Relaxed surfaces of Re3B4 (P63/mmc)

Miller indices refer to the conventional cell with roughly a = 2.9 Å, c = 19.4 Å. A slab's termination, or an adsorbate's site, needn't be the most stable one. Unless it was free, the lattice is the bulk crystal's, which may come from another functional.

A (0001) slab (8 B and 6 Re atoms), relaxed in r2SCAN:
14
Lattice="2.8813 0 0 -1.4406 2.4953 0 0 0 31.6182" pbc="T T F"
Re 1.441 0.832 7.32
B 0 0 8.715
B 1.441 0.832 9.441
Re 0 0 10.966
B 1.441 0.832 12.486
B 0 0 13.208
Re 1.441 0.832 14.675
Re 0 1.664 16.944
B 0 0 18.411
B 0 1.664 19.132
Re 0 0 20.653
B 0 1.664 22.177
B 0 0 22.903
Re 0 1.664 24.299

A (10-10) slab (40 B and 30 Re atoms), relaxed in r2SCAN:
70
Lattice="2.8813 0 0 0 19.3004 0 0 0 26.9964" pbc="T T F"
B 0 12.208 7.376
Re 0 14.475 7.384
B 0 16.743 7.376
B 1.441 12.952 7.956
B 1.441 15.999 7.956
Re 1.441 10.764 8.215
Re 1.441 18.187 8.215
Re 0 1.016 9.05
B 0 3.31 9.084
B 0 6.341 9.084
Re 0 8.634 9.05
B 1.441 2.579 9.589
B 1.441 7.071 9.589
Re 1.441 4.825 9.742
B 1.441 12.271 9.744
B 1.441 16.679 9.744
Re 1.441 14.475 9.755
Re 0 10.76 10.568
B 0 12.969 10.6
B 0 15.982 10.6
Re 0 18.191 10.568
Re 1.441 1.105 11.437
B 1.441 3.296 11.392
B 1.441 6.354 11.392
Re 1.441 8.545 11.437
B 0 2.604 12.227
Re 0 4.825 12.208
B 0 7.046 12.227
B 0 12.264 12.271
Re 0 14.475 12.29
B 0 16.686 12.271
Re 1.441 10.75 13.107
B 1.441 12.964 13.108
B 1.441 15.987 13.108
Re 1.441 18.201 13.107
Re 0 1.1 13.889
B 0 3.314 13.888
B 0 6.337 13.888
Re 0 8.55 13.889
B 1.441 2.614 14.725
Re 1.441 4.825 14.707
B 1.441 7.036 14.725
B 1.441 12.254 14.769
Re 1.441 14.475 14.789
B 1.441 16.696 14.769
Re 0 10.755 15.559
B 0 12.946 15.604
B 0 16.005 15.604
Re 0 18.195 15.559
Re 1.441 1.109 16.428
B 1.441 3.319 16.397
B 1.441 6.332 16.397
Re 1.441 8.541 16.428
Re 0 4.825 17.241
B 0 2.621 17.253
B 0 7.029 17.253
Re 0 14.475 17.255
B 0 12.23 17.407
B 0 16.721 17.407
Re 1.441 10.666 17.946
B 1.441 12.96 17.913
B 1.441 15.991 17.913
Re 1.441 18.284 17.946
Re 0 1.114 18.781
Re 0 8.537 18.781
B 0 3.302 19.04
B 0 6.349 19.04
B 1.441 2.558 19.621
Re 1.441 4.825 19.612
B 1.441 7.093 19.621

A (10-11) slab (40 B and 30 Re atoms), relaxed in r2SCAN with the first 29 atoms held:
70
Lattice="2.8813 0 0 1.4406 19.4611 0 0 0 28.1307" pbc="T T F"
B 2.881 6.349 11.542
B 2.881 11.513 12.209
Re 2.881 0.239 12.429
Re 2.881 13.716 12.494
B 2.881 2.431 12.713
Re 1.441 9.916 12.842
B 2.881 15.919 12.779
B 2.881 5.433 13.101
B 1.441 12.108 13.125
B 1.441 1.622 13.447
Re 2.881 7.625 13.384
B 1.441 15.11 13.513
Re 1.441 3.825 13.732
Re 1.441 17.303 13.797
B 1.441 6.029 14.016
B 1.441 11.193 14.684
Re 2.881 19.38 14.904
Re 1.441 13.396 14.969
B 1.441 2.111 15.187
Re 2.881 9.596 15.316
B 1.441 15.599 15.254
B 1.441 5.113 15.575
B 2.881 11.789 15.6
B 2.881 1.302 15.921
Re 1.441 7.305 15.859
B 2.881 14.79 15.988
Re 2.881 3.506 16.206
Re 2.881 16.983 16.271
B 2.881 5.709 16.491
B 2.881 12.097 7.347
Re 2.881 14.351 7.642
B 2.881 16.613 7.944
Re 1.441 10.55 7.995
B 1.441 12.764 8.013
B 2.882 5.987 8.293
B 1.44 15.796 8.41
Re 2.882 8.347 8.567
B 1.441 6.703 8.844
Re 1.441 4.536 8.883
Re 1.44 17.939 8.956
B 1.441 11.854 9.699
Re 1.44 14.044 9.989
Re 1.441 0.499 10.079
B 1.441 2.732 10.162
Re 2.881 10.238 10.334
B 1.44 16.235 10.266
B 1.441 5.753 10.612
B 2.881 12.434 10.635
B 2.881 1.958 10.889
Re 1.441 7.945 10.946
B 2.881 15.424 11.022
Re 2.881 4.138 11.267
Re 2.88 17.621 11.294
B 2.882 10.845 17.303
Re 2.882 13.087 17.438
Re 1.441 19.073 17.392
B 2.882 1.824 17.643
Re 1.441 9.232 17.653
B 1.441 11.503 17.904
B 2.882 15.294 17.895
B 2.881 4.805 18.239
Re 2.882 7.004 18.191
B 1.441 14.503 18.291
B 1.441 1.032 18.372
Re 1.441 3.223 18.622
Re 1.441 16.773 18.623
B 1.441 5.482 18.876
Re 2.881 18.843 19.761
B 1.44 1.546 20.131
B 2.881 0.769 20.522

A (20-21) slab (72 B and 54 Re atoms), relaxed in r2SCAN:
126
Lattice="2.8813 0 0 1.4406 38.6814 0 0 0 26.6345" pbc="T T F"
B 2.88 12.157 7.373
Re 2.881 14.424 7.518
B 2.881 16.687 7.655
B 1.44 12.865 7.993
Re 1.44 10.663 8.12
B 1.44 15.907 8.186
Re 2.874 0.998 8.389
B 2.877 3.097 8.437
Re 1.44 18.079 8.583
B 2.881 31.436 8.63
B 2.88 6.187 8.706
Re 2.88 8.481 8.82
Re 2.882 33.701 8.785
B 2.883 35.932 8.895
B 1.435 2.412 9.059
Re 1.438 4.64 9.249
B 1.441 32.142 9.242
B 1.439 6.897 9.268
Re 1.441 29.942 9.37
B 1.442 35.181 9.477
Re 2.88 20.159 9.557
B 1.44 12.076 9.737
B 2.88 22.438 9.742
Re 1.443 37.34 9.789
Re 1.44 14.278 9.883
B 2.881 25.467 9.937
B 1.44 16.476 10.013
Re 2.881 27.749 10.052
B 1.44 21.679 10.201
Re 2.88 10.522 10.464
Re 1.441 23.911 10.492
B 1.44 26.16 10.496
B 2.881 12.72 10.632
Re 1.439 0.842 10.752
B 1.439 3.03 10.832
B 2.88 15.725 10.82
Re 2.88 17.937 10.926
B 1.439 6.065 11.002
B 1.44 31.352 10.997
Re 1.44 33.548 11.148
Re 1.439 8.243 11.187
B 1.441 35.752 11.279
B 2.879 2.284 11.623
Re 2.88 4.498 11.726
Re 2.881 29.784 11.699
B 2.88 6.711 11.885
Re 1.439 20.094 11.925
B 2.881 31.989 11.897
B 1.44 22.282 12.044
B 2.882 34.992 12.085
B 1.44 25.337 12.24
Re 2.882 37.201 12.204
B 2.881 11.91 12.256
Re 2.88 14.115 12.412
Re 1.44 27.52 12.386
B 2.881 16.326 12.529
B 2.881 21.538 12.841
Re 2.881 23.755 12.938
Re 1.441 10.35 13
B 1.44 12.558 13.136
B 2.881 25.97 13.119
Re 2.882 0.68 13.18
B 2.882 2.883 13.319
B 1.44 15.572 13.316
B 2.882 5.897 13.499
Re 1.44 17.776 13.455
B 2.882 31.167 13.516
Re 2.881 8.105 13.634
Re 2.881 33.382 13.696
B 2.882 35.599 13.793
B 1.441 2.13 14.105
Re 1.442 4.34 14.222
Re 1.442 29.616 14.248
B 1.441 6.545 14.378
Re 2.881 19.936 14.43
B 1.441 31.799 14.394
B 2.881 22.145 14.549
B 1.441 34.855 14.591
B 1.442 11.745 14.749
B 2.882 25.148 14.737
Re 1.442 37.043 14.71
Re 1.442 13.957 14.909
Re 2.882 27.353 14.935
B 1.443 16.171 15.012
Re 2.883 10.212 15.448
B 1.44 21.384 15.355
Re 1.441 23.589 15.486
B 2.883 12.39 15.632
B 1.441 25.785 15.638
Re 1.442 0.518 15.709
B 1.441 2.73 15.815
B 2.883 15.426 15.803
Re 2.883 17.614 15.883
B 1.441 5.735 16.002
B 1.441 30.976 16.139
Re 1.441 33.226 16.143
Re 1.442 7.934 16.17
B 1.442 35.458 16.433
B 2.882 1.979 16.622
Re 2.882 29.388 16.583
B 2.882 31.67 16.698
Re 2.882 4.178 16.752
Re 1.438 19.797 16.845
B 2.882 6.379 16.897
B 2.882 34.699 16.892
Re 2.882 36.978 17.078
B 1.439 21.955 17.157
Re 1.44 27.195 17.264
B 2.883 11.558 17.366
Re 2.884 13.815 17.385
B 1.44 24.995 17.392
B 2.887 16.044 17.576
B 2.88 21.205 17.74
Re 1.442 9.974 17.814
Re 2.881 23.435 17.849
B 1.442 12.268 17.929
B 2.881 25.701 18.004
Re 2.882 0.376 18.052
B 1.445 15.358 18.198
Re 1.448 17.457 18.245
B 2.882 2.548 18.449
Re 2.882 7.793 18.514
B 2.882 5.591 18.641
B 1.441 1.768 18.98
Re 1.441 4.031 19.116
B 1.441 6.298 19.261
